Relaxed structures from a DFT study of an N vacancy near the interface of pseudomorphic Al0.25Ga0.75N on GaN(0001)

They can include metastable forms and reference structures, such as a clean host or a free molecule. Learned potentials proposed many of the starting structures, and made any amorphous part.

A periodic cell (Al20Ga140N159, charge +3), relaxed in HSE06:
319
Lattice="12.7344 0 0 0 11.0283 0 0 0 25.7721" pbc="T T T"
N 6.398 7.371 0.637
N 3.183 1.836 0.66
N 6.366 1.839 0.704
N 9.552 1.841 0.656
N 12.731 1.843 0.7
N 1.59 4.594 0.705
N 4.777 4.566 0.695
N 7.955 4.595 0.703
N 11.144 4.592 0.7
Ga 4.779 6.436 0.749
N 0 7.352 0.658
N 3.16 7.369 0.694
N 9.551 7.355 0.701
N 1.591 10.107 0.703
N 4.773 10.107 0.705
N 7.963 10.109 0.702
N 11.14 10.109 0.702
Ga 1.585 0.924 1.301
Ga 4.77 0.924 1.313
Ga 7.973 0.925 1.301
Ga 11.137 0.922 1.315
Ga 3.167 3.662 1.298
Ga 6.383 3.667 1.312
Ga 9.557 3.667 1.315
Ga 12.726 3.672 1.329
Ga 1.57 6.427 1.298
Ga 7.972 6.428 1.296
Ga 11.146 6.429 1.3
Ga 3.18 9.209 1.312
Ga 6.371 9.205 1.296
Ga 9.556 9.192 1.324
Ga 12.728 9.187 1.311
N 1.577 0.927 3.269
N 4.772 0.917 3.286
N 7.974 0.927 3.269
N 11.139 0.921 3.28
N 0.002 3.68 3.29
N 3.168 3.67 3.275
N 6.378 3.673 3.282
N 9.544 3.678 3.282
N 1.582 6.421 3.274
N 7.957 6.421 3.272
N 11.142 6.417 3.269
N 3.185 9.205 3.283
N 6.36 9.2 3.273
N 9.549 9.184 3.289
N 12.732 9.181 3.282
Ga 3.154 1.785 3.935
Ga 6.393 1.785 3.931
Ga 9.564 1.846 3.932
Ga 12.717 1.845 3.929
Ga 11.14 4.584 3.93
Ga 9.603 7.355 3.929
Ga 12.677 7.356 3.933
Ga 11.142 10.119 3.927
Ga 1.543 10.154 3.93
Ga 8.003 10.154 3.929
Ga 1.572 4.584 3.951
Ga 7.976 4.584 3.95
Ga 4.774 10.12 3.951
Ga 4.772 4.196 4.064
Ga 2.835 7.551 4.063
Ga 6.71 7.551 4.066
N 3.181 1.841 5.878
N 6.366 1.841 5.876
N 9.549 1.836 5.879
N 12.732 1.836 5.878
N 1.589 4.594 5.888
N 4.773 4.589 5.89
N 7.959 4.594 5.888
N 11.14 4.595 5.879
N 0.001 7.35 5.877
N 9.545 7.349 5.874
N 3.176 7.356 5.89
N 6.37 7.356 5.891
N 1.592 10.107 5.875
N 4.774 10.113 5.888
N 7.954 10.107 5.874
N 11.141 10.106 5.876
Ga 1.58 0.921 6.541
Ga 4.774 0.929 6.545
Ga 7.966 0.921 6.541
Ga 11.141 0.915 6.534
Ga 9.561 3.668 6.54
Ga 12.72 3.667 6.54
Ga 4.773 6.433 6.531
Ga 11.14 6.426 6.54
Ga 9.554 9.191 6.537
Ga 12.727 9.192 6.538
Ga 3.147 3.662 6.569
Ga 6.4 3.662 6.569
Ga 1.559 6.411 6.569
Ga 7.988 6.411 6.569
Ga 3.183 9.227 6.569
Ga 6.364 9.227 6.569
N 1.591 0.918 8.478
N 4.774 0.92 8.48
N 7.956 0.918 8.478
N 11.141 0.918 8.476
N 3.181 3.676 8.49
N 6.366 3.676 8.491
N 9.549 3.676 8.479
N 12.733 3.676 8.481
N 1.59 6.432 8.489
N 4.773 6.433 8.457
N 7.957 6.432 8.489
N 11.14 6.433 8.478
N -0.001 9.189 8.476
N 3.183 9.191 8.491
N 6.364 9.191 8.489
N 9.548 9.189 8.478
Ga 3.18 1.832 9.14
Ga 6.367 1.831 9.143
Ga 9.552 1.837 9.131
Ga 12.73 1.835 9.134
Ga 1.584 4.592 9.147
Ga 4.772 4.596 9.14
Ga 7.965 4.592 9.146
Ga 11.14 4.595 9.136
Ga 3.182 7.35 9.14
Ga 6.365 7.351 9.137
Ga 9.554 7.354 9.14
Ga 12.727 7.356 9.137
Ga 1.582 10.112 9.14
Ga 4.775 10.115 9.147
Ga 7.963 10.112 9.14
Ga 11.142 10.111 9.132
N -0.001 1.835 11.076
N 3.183 1.838 11.076
N 6.365 1.835 11.081
N 9.549 1.837 11.071
N 1.593 4.596 11.082
N 4.772 4.599 11.077
N 7.96 4.596 11.082
N 11.139 4.596 11.077
N 3.184 7.348 11.076
N 9.549 7.349 11.079
N 6.364 7.351 11.071
N 12.733 7.352 11.074
N 1.588 10.11 11.079
N 4.776 10.111 11.083
N 7.955 10.11 11.079
N 11.143 10.11 11.074
Ga 1.591 0.92 11.73
Ga 4.772 0.921 11.734
Ga 7.961 0.92 11.729
Ga 11.139 0.919 11.725
Ga 3.182 3.674 11.731
Ga 6.366 3.676 11.719
Ga 9.551 3.672 11.729
Ga 12.731 3.674 11.718
Ga 1.588 6.435 11.73
Ga 4.776 6.434 11.733
Ga 7.956 6.435 11.73
Ga 11.143 6.433 11.729
Ga 3.181 9.19 11.719
Ga 6.367 9.188 11.73
Ga 9.551 9.191 11.717
Ga 12.731 9.188 11.729
N 1.621 0.936 13.679
N 4.744 0.936 13.682
N 7.987 0.936 13.679
N 11.111 0.936 13.676
N 3.183 3.642 13.68
N 9.549 3.641 13.679
N -0.001 3.676 13.655
N 6.365 3.676 13.656
N 1.561 6.451 13.679
N 4.804 6.45 13.681
N 7.927 6.451 13.679
N 11.171 6.45 13.679
N 3.182 9.189 13.656
N 6.365 9.154 13.679
N 9.549 9.19 13.655
N 12.733 9.155 13.678
Al 3.182 1.838 14.286
Ga 6.367 1.84 14.301
Al 9.55 1.838 14.284
Ga 12.732 1.839 14.298
Ga 1.589 4.594 14.3
Ga 4.776 4.594 14.303
Ga 7.956 4.594 14.3
Ga 11.143 4.594 14.299
Al -0.001 7.352 14.285
Ga 3.182 7.354 14.303
Al 6.366 7.352 14.288
Ga 9.549 7.354 14.299
Ga 1.592 10.108 14.3
Ga 4.772 10.107 14.301
Ga 7.959 10.108 14.3
Ga 11.14 10.109 14.298
N 3.183 1.839 16.178
N 9.55 1.838 16.175
N 0 7.352 16.177
N 6.365 7.352 16.181
N 11.111 10.092 16.25
N -0.001 1.873 16.25
N 6.366 1.874 16.253
N 1.561 4.578 16.254
N 4.804 4.579 16.256
N 7.927 4.578 16.254
N 11.172 4.577 16.25
N 3.184 7.386 16.256
N 9.549 7.386 16.252
N 1.622 10.091 16.252
N 4.744 10.091 16.255
N 7.987 10.091 16.252
Ga 1.597 0.923 16.849
Ga 4.767 0.923 16.849
Ga 7.966 0.923 16.849
Ga 11.134 0.923 16.849
Al 6.366 3.676 16.85
Ga 9.55 3.667 16.848
Al 12.733 3.675 16.845
Ga 11.149 6.437 16.848
Al 3.182 9.19 16.85
Al 9.55 9.19 16.845
Ga 12.732 9.182 16.849
Ga 3.183 3.668 16.853
Ga 1.584 6.438 16.852
Ga 4.782 6.438 16.856
Ga 7.95 6.438 16.853
Ga 6.367 9.181 16.853
N 6.364 3.677 18.747
N 12.733 3.676 18.74
N 3.182 9.188 18.747
N 9.551 9.191 18.739
N 1.623 0.938 18.809
N 4.742 0.937 18.809
N 7.991 0.938 18.808
N 11.109 0.938 18.808
N 3.184 3.64 18.816
N 9.55 3.638 18.808
N 1.56 6.453 18.816
N 4.807 6.452 18.821
N 7.924 6.453 18.816
N 11.174 6.451 18.808
N 6.367 9.151 18.816
N 12.732 9.153 18.808
Al 3.182 1.836 19.4
Ga 6.367 1.843 19.398
Al 9.551 1.838 19.4
Ga 12.732 1.845 19.4
Ga 1.581 4.59 19.397
Ga 4.781 4.592 19.407
Ga 7.955 4.59 19.398
Ga 11.148 4.591 19.399
Ga 3.183 7.359 19.407
Al 6.367 7.352 19.409
Ga 9.553 7.361 19.398
Al 12.731 7.354 19.399
Ga 1.594 10.107 19.399
Ga 4.768 10.107 19.398
Ga 7.968 10.107 19.398
Ga 11.135 10.107 19.4
N 3.182 1.834 21.297
N 9.551 1.838 21.297
N 6.364 7.351 21.319
N 12.731 7.354 21.296
N 6.367 1.872 21.366
N 12.732 1.875 21.367
N 1.555 4.574 21.366
N 4.806 4.579 21.391
N 7.929 4.574 21.365
N 11.174 4.577 21.366
N 3.185 7.388 21.39
N 9.553 7.391 21.365
N 1.62 10.092 21.366
N 4.742 10.094 21.367
N 7.994 10.092 21.365
N 11.11 10.091 21.366
Ga 3.171 3.66 21.941
Al 6.377 3.669 21.947
Ga 1.571 6.431 21.94
Ga 7.965 6.432 21.941
Al 3.18 9.203 21.947
Ga 6.37 9.196 21.941
Ga 1.593 0.923 21.951
Ga 4.768 0.926 21.951
Ga 7.97 0.924 21.951
Ga 11.135 0.922 21.953
Ga 9.554 3.666 21.951
Al 12.729 3.673 21.955
Ga 4.782 6.437 21.957
Ga 11.148 6.436 21.951
Al 9.553 9.191 21.955
Ga 12.731 9.183 21.952
N 1.62 0.94 23.923
N 4.741 0.941 23.925
N 7.998 0.94 23.923
N 11.108 0.938 23.922
N 3.168 3.624 23.917
N 9.552 3.636 23.922
N 6.382 3.664 23.854
N 12.731 3.676 23.859
N 1.54 6.446 23.916
N 7.941 6.447 23.914
N 11.176 6.45 23.922
N 3.179 9.21 23.855
N 6.371 9.169 23.915
N 9.552 9.19 23.86
N 12.732 9.15 23.923
N 4.808 6.453 24.01
Ga 4.778 4.526 24.441
Ga 3.124 7.389 24.441
Al 3.176 1.826 24.517
Ga 6.374 1.829 24.505
Al 9.556 1.84 24.518
Ga 12.727 1.843 24.506
Ga 1.576 4.587 24.503
Ga 7.966 4.589 24.501
Ga 11.145 4.591 24.506
Al 6.42 7.383 24.46
Ga 9.562 7.36 24.502
Al 12.721 7.355 24.516
Ga 1.58 10.117 24.504
Ga 4.773 10.115 24.501
Ga 7.975 10.116 24.503
Ga 11.138 10.111 24.507

A periodic cell (Al20Ga140N159, charge +2, net moment 1 μB), relaxed in HSE06:
319
Lattice="12.7344 0 0 0 11.0283 0 0 0 25.7721" pbc="T T T"
N 3.183 1.84 0.664
N 6.366 1.842 0.708
N 9.551 1.84 0.662
N 12.733 1.842 0.706
N 1.589 4.595 0.707
N 4.777 4.579 0.707
N 7.956 4.595 0.706
N 11.144 4.595 0.706
N 0.001 7.353 0.664
N 3.169 7.364 0.707
N 6.385 7.364 0.655
N 9.55 7.356 0.707
N 1.593 10.108 0.708
N 4.773 10.109 0.707
N 7.961 10.109 0.707
N 11.14 10.109 0.707
Ga 4.779 6.437 0.991
Ga 1.589 0.924 1.318
Ga 4.77 0.926 1.322
Ga 7.969 0.924 1.317
Ga 11.137 0.922 1.324
Ga 3.167 3.664 1.315
Ga 6.382 3.67 1.327
Ga 9.556 3.668 1.323
Ga 12.728 3.673 1.337
Ga 1.571 6.428 1.314
Ga 7.97 6.428 1.313
Ga 11.146 6.433 1.317
Ga 3.182 9.209 1.328
Ga 6.368 9.204 1.313
Ga 9.554 9.193 1.335
Ga 12.73 9.187 1.322
N 1.59 0.924 3.281
N 4.772 0.92 3.288
N 7.962 0.924 3.281
N 11.139 0.921 3.285
N 0.002 3.679 3.294
N 3.178 3.681 3.282
N 6.37 3.684 3.289
N 9.546 3.677 3.286
N 1.592 6.427 3.281
N 7.949 6.427 3.28
N 11.142 6.427 3.281
N 0 9.186 3.286
N 3.19 9.192 3.29
N 6.357 9.189 3.28
N 9.548 9.188 3.294
Ga 3.172 1.813 3.938
Ga 6.376 1.812 3.934
Ga 9.556 1.841 3.933
Ga 12.726 1.84 3.93
Ga 1.578 4.589 3.943
Ga 7.971 4.589 3.943
Ga 11.14 4.59 3.931
Ga 9.575 7.358 3.932
Ga 12.705 7.359 3.936
Ga 1.565 10.13 3.933
Ga 4.775 10.119 3.943
Ga 7.98 10.13 3.933
Ga 11.142 10.116 3.929
Ga 4.772 4.407 4.001
Ga 3.017 7.446 4
Ga 6.528 7.446 4.002
N 3.182 1.842 5.883
N 6.366 1.841 5.881
N 9.549 1.838 5.882
N 12.733 1.837 5.881
N 1.59 4.596 5.886
N 4.774 4.596 5.889
N 7.959 4.596 5.885
N 11.141 4.596 5.881
N 0.001 7.352 5.882
N 3.182 7.353 5.889
N 6.365 7.353 5.89
N 9.547 7.351 5.879
N 1.592 10.109 5.88
N 4.774 10.113 5.886
N 7.954 10.108 5.88
N 11.141 10.108 5.88
Ga 1.584 0.921 6.534
Ga 4.774 0.927 6.538
Ga 7.963 0.921 6.534
Ga 11.141 0.917 6.53
Ga 9.556 3.672 6.534
Ga 12.725 3.671 6.534
Ga 1.571 6.421 6.55
Ga 4.773 6.434 6.537
Ga 7.977 6.421 6.549
Ga 11.14 6.43 6.534
Ga 3.182 9.214 6.55
Ga 6.365 9.214 6.55
Ga 9.552 9.192 6.533
Ga 12.73 9.192 6.533
Ga 3.161 3.669 6.55
Ga 6.387 3.668 6.55
N 1.591 0.919 8.478
N 4.774 0.92 8.479
N 7.956 0.919 8.478
N 11.141 0.919 8.476
N -0.001 3.677 8.48
N 3.182 3.678 8.483
N 6.365 3.677 8.485
N 9.549 3.677 8.478
N 1.591 6.434 8.483
N 4.774 6.434 8.47
N 7.957 6.434 8.482
N 11.141 6.434 8.477
N -0.001 9.191 8.477
N 3.183 9.191 8.485
N 6.365 9.191 8.482
N 9.549 9.191 8.479
Ga 3.181 1.836 9.13
Ga 6.367 1.835 9.132
Ga 9.551 1.838 9.125
Ga 12.732 1.837 9.127
Ga 1.588 4.595 9.134
Ga 4.773 4.596 9.133
Ga 7.963 4.595 9.134
Ga 11.14 4.596 9.128
Ga 3.182 7.352 9.133
Ga 6.366 7.353 9.13
Ga 9.552 7.354 9.131
Ga 12.73 7.355 9.128
Ga 1.585 10.112 9.131
Ga 4.775 10.113 9.135
Ga 7.96 10.112 9.131
Ga 11.142 10.112 9.126
N -0.001 1.836 11.075
N 3.183 1.839 11.072
N 6.366 1.836 11.077
N 9.549 1.839 11.069
N 1.593 4.597 11.078
N 4.772 4.598 11.076
N 7.96 4.597 11.078
N 11.139 4.597 11.075
N 3.184 7.35 11.076
N -0.001 7.353 11.071
N 6.365 7.353 11.07
N 9.549 7.35 11.076
N 1.589 10.111 11.076
N 4.777 10.112 11.078
N 7.955 10.111 11.076
N 11.144 10.111 11.074
Ga 1.592 0.921 11.723
Ga 4.772 0.922 11.725
Ga 7.961 0.921 11.723
Ga 11.139 0.921 11.72
Ga 3.182 3.675 11.724
Ga 6.366 3.677 11.713
Ga 9.55 3.674 11.722
Ga 12.732 3.676 11.711
Ga 1.588 6.435 11.723
Ga 4.776 6.435 11.726
Ga 7.956 6.435 11.723
Ga 11.143 6.435 11.722
Ga 3.182 9.191 11.712
Ga 6.367 9.189 11.724
Ga 9.55 9.191 11.711
Ga 12.732 9.189 11.722
N 1.621 0.937 13.676
N 4.744 0.937 13.678
N 7.988 0.937 13.676
N 11.111 0.937 13.675
N 3.183 3.643 13.677
N 9.549 3.642 13.676
N -0.001 3.677 13.653
N 6.365 3.677 13.654
N 1.561 6.452 13.677
N 4.804 6.452 13.678
N 7.927 6.452 13.677
N 11.171 6.452 13.676
N -0.001 9.156 13.676
N 3.183 9.191 13.653
N 6.366 9.156 13.677
N 9.549 9.191 13.652
Al 3.182 1.839 14.282
Ga 6.367 1.841 14.297
Al 9.55 1.839 14.281
Ga 12.733 1.841 14.295
Ga 1.589 4.595 14.296
Ga 4.776 4.595 14.298
Ga 7.957 4.595 14.296
Ga 11.143 4.595 14.295
Al -0.001 7.353 14.282
Ga 3.183 7.355 14.298
Al 6.366 7.353 14.284
Ga 9.55 7.355 14.296
Ga 1.592 10.109 14.296
Ga 4.773 10.109 14.297
Ga 7.96 10.109 14.296
Ga 11.14 10.11 14.295
N 3.183 1.84 16.176
N 9.55 1.839 16.174
N -0.001 1.874 16.249
N 11.172 4.579 16.249
N 0 7.353 16.175
N 6.366 7.353 16.177
N 9.55 7.388 16.25
N 11.112 10.093 16.249
N 6.367 1.874 16.251
N 1.561 4.579 16.251
N 4.805 4.579 16.253
N 7.928 4.579 16.251
N 3.183 7.388 16.252
N 1.622 10.093 16.25
N 4.744 10.092 16.252
N 7.988 10.093 16.25
Ga 1.598 0.924 16.85
Ga 4.767 0.924 16.85
Ga 7.966 0.924 16.849
Ga 11.135 0.924 16.849
Al 6.366 3.677 16.848
Ga 9.55 3.668 16.849
Al 12.733 3.677 16.846
Ga 11.149 6.438 16.849
Ga -0.001 9.183 16.849
Al 3.182 9.191 16.848
Al 9.55 9.191 16.846
Ga 3.183 3.669 16.852
Ga 1.584 6.439 16.851
Ga 4.782 6.439 16.853
Ga 7.951 6.439 16.851
Ga 6.367 9.183 16.852
N -0.001 3.677 18.74
N 6.365 3.678 18.744
N 3.182 9.19 18.744
N 9.55 9.191 18.74
N 1.623 0.939 18.809
N 4.742 0.939 18.81
N 7.991 0.939 18.809
N 11.11 0.939 18.808
N 3.184 3.64 18.813
N 9.55 3.64 18.809
N 1.559 6.453 18.812
N 4.807 6.453 18.816
N 7.926 6.453 18.812
N 11.174 6.453 18.808
N -0.001 9.154 18.809
N 6.367 9.153 18.813
Al 3.182 1.838 19.404
Ga 6.367 1.845 19.404
Al 9.551 1.839 19.404
Ga 12.733 1.846 19.404
Ga 1.583 4.591 19.403
Ga 4.781 4.592 19.407
Ga 7.954 4.592 19.403
Ga 11.148 4.593 19.404
Ga 3.183 7.361 19.407
Al 6.367 7.353 19.408
Ga 9.552 7.362 19.403
Al 12.732 7.354 19.404
Ga 1.596 10.107 19.404
Ga 4.768 10.107 19.403
Ga 7.967 10.107 19.403
Ga 11.136 10.107 19.404
N 3.182 1.837 21.3
N 9.551 1.839 21.299
N 6.366 7.353 21.31
N 12.732 7.354 21.299
N -0.001 1.876 21.369
N 6.367 1.875 21.369
N 1.557 4.577 21.369
N 4.807 4.578 21.38
N 7.928 4.577 21.369
N 11.174 4.578 21.369
N 3.184 7.39 21.38
N 9.552 7.391 21.368
N 1.622 10.092 21.369
N 4.743 10.094 21.369
N 7.993 10.093 21.368
N 11.11 10.092 21.369
Ga 1.595 0.924 21.959
Ga 4.768 0.926 21.959
Ga 7.968 0.925 21.959
Ga 11.135 0.924 21.96
Ga 3.177 3.665 21.953
Al 6.372 3.673 21.957
Ga 9.553 3.667 21.959
Al 12.731 3.676 21.962
Ga 1.577 6.436 21.953
Ga 4.782 6.439 21.959
Ga 7.959 6.436 21.953
Ga 11.149 6.438 21.959
Al 3.181 9.198 21.957
Ga 6.369 9.191 21.953
Al 9.552 9.192 21.962
Ga 12.732 9.184 21.96
N 1.623 0.94 23.927
N 4.741 0.941 23.928
N 7.995 0.941 23.926
N 11.108 0.94 23.925
N 3.176 3.632 23.925
N 9.552 3.637 23.925
N 6.374 3.671 23.862
N 12.733 3.677 23.863
N 1.549 6.451 23.925
N 7.933 6.451 23.923
N 11.176 6.453 23.926
N -0.001 9.152 23.927
N 3.181 9.201 23.862
N 6.369 9.161 23.923
N 9.551 9.191 23.864
N 4.809 6.454 23.961
Al 3.179 1.833 24.526
Ga 6.371 1.836 24.514
Al 9.553 1.839 24.526
Ga 12.73 1.844 24.516
Ga 1.58 4.59 24.512
Ga 4.779 4.562 24.472
Ga 7.962 4.591 24.511
Ga 11.146 4.593 24.515
Ga 3.155 7.373 24.472
Al 6.393 7.368 24.487
Ga 9.557 7.36 24.513
Al 12.727 7.356 24.526
Ga 1.587 10.114 24.514
Ga 4.772 10.113 24.511
Ga 7.97 10.113 24.513
Ga 11.138 10.11 24.516

A periodic cell (Al20Ga140N159, charge +1), relaxed in HSE06:
319
Lattice="12.7344 0 0 0 11.0283 0 0 0 25.7721" pbc="T T T"
N -0.001 1.839 0.71
N 3.183 1.841 0.668
N 6.365 1.844 0.712
N 9.55 1.837 0.666
N 1.588 4.594 0.711
N 4.776 4.597 0.726
N 7.957 4.594 0.71
N 11.144 4.594 0.71
N 0.001 7.352 0.669
N 3.184 7.354 0.726
N 6.366 7.353 0.678
N 9.549 7.354 0.712
N 1.595 10.107 0.712
N 4.772 10.111 0.711
N 7.958 10.108 0.712
N 11.14 10.107 0.711
Ga 4.78 6.437 1.248
Ga 1.594 0.923 1.329
Ga 4.77 0.926 1.329
Ga 7.964 0.923 1.329
Ga 11.137 0.921 1.331
Ga 3.173 3.668 1.328
Ga 6.376 3.674 1.341
Ga 9.553 3.668 1.33
Ga 12.73 3.673 1.343
Ga 1.578 6.43 1.328
Ga 7.963 6.43 1.327
Ga 11.146 6.434 1.329
Ga 3.184 9.201 1.341
Ga 6.365 9.196 1.328
Ga 9.551 9.191 1.343
Ga 12.732 9.186 1.331
N 1.599 0.92 3.289
N 4.772 0.922 3.289
N 7.952 0.921 3.289
N 11.139 0.919 3.289
N 0.001 3.676 3.297
N 3.19 3.693 3.288
N 6.358 3.696 3.296
N 9.547 3.674 3.289
N 1.607 6.431 3.288
N 7.936 6.431 3.287
N 11.143 6.433 3.29
N 0.002 9.187 3.289
N 3.195 9.175 3.296
N 6.351 9.173 3.287
N 9.546 9.19 3.297
Ga 3.185 1.837 3.936
Ga 6.363 1.836 3.932
Ga 9.55 1.836 3.933
Ga 12.732 1.835 3.929
Ga 1.585 4.592 3.935
Ga 4.773 4.584 3.939
Ga 7.965 4.592 3.934
Ga 11.14 4.592 3.93
Ga 3.168 7.359 3.94
Ga 6.374 7.356 3.939
Ga 9.551 7.356 3.931
Ga 12.729 7.356 3.935
Ga 1.586 10.11 3.932
Ga 4.775 10.116 3.935
Ga 7.959 10.11 3.931
Ga 11.142 10.111 3.929
N -0.001 1.836 5.882
N 3.183 1.842 5.884
N 6.364 1.842 5.882
N 9.548 1.837 5.884
N 1.589 4.595 5.883
N 4.773 4.607 5.874
N 7.959 4.595 5.883
N 11.141 4.595 5.883
N 3.191 7.347 5.874
N 6.355 7.347 5.874
N 0.001 7.352 5.883
N 9.546 7.351 5.881
N 1.593 10.108 5.881
N 4.774 10.113 5.883
N 7.954 10.107 5.881
N 11.141 10.108 5.882
Ga 1.589 0.92 6.525
Ga 4.774 0.923 6.529
Ga 7.957 0.919 6.525
Ga 11.141 0.917 6.525
Ga 3.175 3.676 6.527
Ga 6.372 3.676 6.527
Ga 9.552 3.673 6.526
Ga 12.729 3.673 6.526
Ga 1.585 6.428 6.527
Ga 4.773 6.434 6.541
Ga 7.962 6.428 6.526
Ga 11.14 6.431 6.525
Ga 3.184 9.197 6.527
Ga 6.363 9.197 6.526
Ga 9.549 9.191 6.526
Ga 12.732 9.191 6.526
N 1.591 0.919 8.475
N 4.774 0.919 8.476
N 7.956 0.919 8.475
N 11.141 0.919 8.476
N -0.001 3.676 8.478
N 3.184 3.678 8.474
N 6.363 3.678 8.476
N 9.548 3.677 8.476
N 1.592 6.434 8.473
N 4.773 6.433 8.479
N 7.955 6.434 8.473
N 11.14 6.433 8.474
N -0.001 9.191 8.475
N 3.182 9.188 8.476
N 6.365 9.188 8.473
N 9.548 9.19 8.477
Ga 3.182 1.838 9.117
Ga 6.366 1.837 9.12
Ga 9.549 1.838 9.116
Ga 12.732 1.836 9.119
Ga 1.591 4.596 9.12
Ga 4.773 4.595 9.124
Ga 7.959 4.596 9.119
Ga 11.14 4.596 9.119
Ga 3.18 7.352 9.124
Ga 6.367 7.353 9.121
Ga 9.55 7.352 9.118
Ga 12.732 7.353 9.116
Ga 1.588 10.11 9.119
Ga 4.775 10.11 9.12
Ga 7.957 10.11 9.119
Ga 11.142 10.111 9.119
N -0.001 1.835 11.071
N 3.182 1.839 11.066
N 6.366 1.836 11.071
N 9.549 1.838 11.066
N 1.593 4.597 11.071
N 4.772 4.597 11.073
N 7.959 4.597 11.071
N 11.139 4.597 11.071
N 3.182 7.35 11.073
N 9.549 7.349 11.07
N -0.001 7.352 11.066
N 6.366 7.353 11.068
N 1.589 10.111 11.071
N 4.776 10.111 11.071
N 7.954 10.111 11.071
N 11.143 10.11 11.071
Ga 1.592 0.92 11.714
Ga 4.772 0.921 11.714
Ga 7.96 0.92 11.714
Ga 11.139 0.92 11.714
Ga 3.182 3.674 11.716
Ga 6.366 3.676 11.704
Ga 9.549 3.674 11.714
Ga 12.733 3.676 11.702
Ga 1.588 6.434 11.716
Ga 4.776 6.435 11.717
Ga 7.956 6.434 11.716
Ga 11.143 6.435 11.714
Ga 3.182 9.191 11.704
Ga 6.366 9.189 11.716
Ga 9.549 9.19 11.702
Ga 12.733 9.188 11.714
N 6.366 3.676 13.649
N 12.733 3.676 13.648
N 3.182 9.191 13.649
N 9.549 9.191 13.648
N 1.621 0.937 13.672
N 4.744 0.937 13.672
N 7.987 0.937 13.672
N 11.111 0.937 13.672
N 3.182 3.642 13.673
N 9.549 3.642 13.672
N 1.56 6.451 13.673
N 4.804 6.451 13.674
N 7.927 6.451 13.673
N 11.171 6.451 13.672
N -0.001 9.156 13.672
N 6.365 9.156 13.673
Al 3.182 1.838 14.277
Ga 6.366 1.84 14.291
Al 9.55 1.838 14.276
Ga 12.733 1.84 14.291
Ga 1.589 4.594 14.292
Ga 4.776 4.595 14.292
Ga 7.956 4.594 14.292
Ga 11.143 4.595 14.29
Ga 3.182 7.354 14.292
Al 6.366 7.353 14.278
Ga 9.55 7.354 14.291
Al 12.733 7.353 14.277
Ga 1.592 10.109 14.291
Ga 4.772 10.109 14.292
Ga 7.959 10.109 14.291
Ga 11.139 10.108 14.29
N 3.183 1.839 16.172
N 9.55 1.839 16.172
N -0.001 1.873 16.247
N 6.366 1.873 16.248
N 1.56 4.578 16.248
N 4.804 4.578 16.248
N 7.927 4.578 16.248
N 11.172 4.578 16.247
N -0.001 7.353 16.172
N 3.183 7.388 16.248
N 6.366 7.353 16.173
N 9.55 7.388 16.247
N 1.621 10.092 16.248
N 4.744 10.092 16.248
N 7.988 10.092 16.247
N 11.111 10.092 16.247
Ga 1.598 0.924 16.85
Ga 7.965 0.924 16.849
Ga 11.134 0.923 16.849
Al 6.366 3.676 16.846
Ga 9.55 3.668 16.849
Al 12.733 3.676 16.846
Ga 11.149 6.438 16.849
Al 3.182 9.191 16.847
Al 9.55 9.191 16.846
Ga 12.733 9.182 16.849
Ga 4.767 0.924 16.85
Ga 3.182 3.668 16.85
Ga 1.583 6.438 16.85
Ga 4.782 6.438 16.851
Ga 7.951 6.438 16.85
Ga 6.366 9.182 16.85
N -0.001 3.677 18.74
N 6.366 3.677 18.741
N 3.182 9.191 18.741
N 9.55 9.191 18.74
N 1.623 0.938 18.809
N 4.742 0.938 18.81
N 7.99 0.938 18.809
N 11.109 0.938 18.808
N 3.183 3.639 18.81
N 9.55 3.639 18.809
N 1.559 6.452 18.81
N 4.807 6.452 18.811
N 7.925 6.452 18.81
N 11.174 6.452 18.809
N -0.001 9.153 18.809
N 6.366 9.153 18.81
Al 3.182 1.838 19.409
Ga 6.367 1.846 19.409
Al 9.55 1.838 19.408
Ga 12.733 1.846 19.408
Ga 1.584 4.591 19.409
Ga 4.781 4.592 19.41
Ga 7.952 4.592 19.409
Ga 11.148 4.592 19.408
Al -0.001 7.353 19.409
Ga 3.182 7.36 19.41
Al 6.367 7.353 19.409
Ga 9.55 7.36 19.409
Ga 1.597 10.106 19.409
Ga 4.768 10.106 19.409
Ga 7.965 10.106 19.409
Ga 11.135 10.106 19.408
N 3.183 1.839 21.302
N 9.55 1.838 21.301
N -0.001 7.353 21.302
N 6.366 7.353 21.305
N -0.001 1.875 21.37
N 6.367 1.876 21.372
N 1.558 4.577 21.372
N 4.807 4.577 21.375
N 7.926 4.577 21.372
N 11.174 4.577 21.37
N 3.183 7.39 21.375
N 9.55 7.39 21.371
N 1.623 10.091 21.372
N 4.742 10.091 21.373
N 7.99 10.091 21.371
N 11.109 10.091 21.37
Ga 1.597 0.924 21.968
Ga 4.767 0.925 21.967
Ga 7.966 0.924 21.967
Ga 11.134 0.923 21.967
Ga 3.181 3.667 21.967
Al 6.367 3.676 21.969
Ga 9.551 3.667 21.967
Al 12.732 3.676 21.969
Ga 1.582 6.438 21.967
Ga 4.782 6.438 21.966
Ga 7.953 6.438 21.967
Ga 11.149 6.437 21.968
Al 3.182 9.192 21.97
Ga 6.367 9.184 21.967
Al 9.55 9.191 21.97
Ga 12.733 9.183 21.968
N 1.625 0.94 23.93
N 4.74 0.94 23.93
N 7.992 0.94 23.93
N 11.107 0.939 23.929
N 3.183 3.638 23.933
N 9.55 3.636 23.929
N -0.001 3.676 23.867
N 6.366 3.677 23.87
N 1.557 6.454 23.934
N 4.809 6.454 23.939
N 7.924 6.454 23.933
N 11.176 6.453 23.93
N -0.001 9.151 23.93
N 3.182 9.191 23.871
N 6.366 9.151 23.933
N 9.55 9.191 23.868
Al 3.182 1.837 24.535
Ga 6.367 1.841 24.524
Al 9.551 1.838 24.535
Ga 12.732 1.843 24.525
Ga 1.583 4.591 24.524
Ga 4.778 4.589 24.513
Ga 7.958 4.592 24.523
Ga 11.146 4.593 24.525
Ga 3.178 7.36 24.513
Al 6.371 7.355 24.525
Ga 9.553 7.359 24.524
Al 12.731 7.354 24.536
Ga 1.592 10.109 24.525
Ga 4.771 10.11 24.523
Ga 7.965 10.109 24.524
Ga 11.137 10.108 24.525
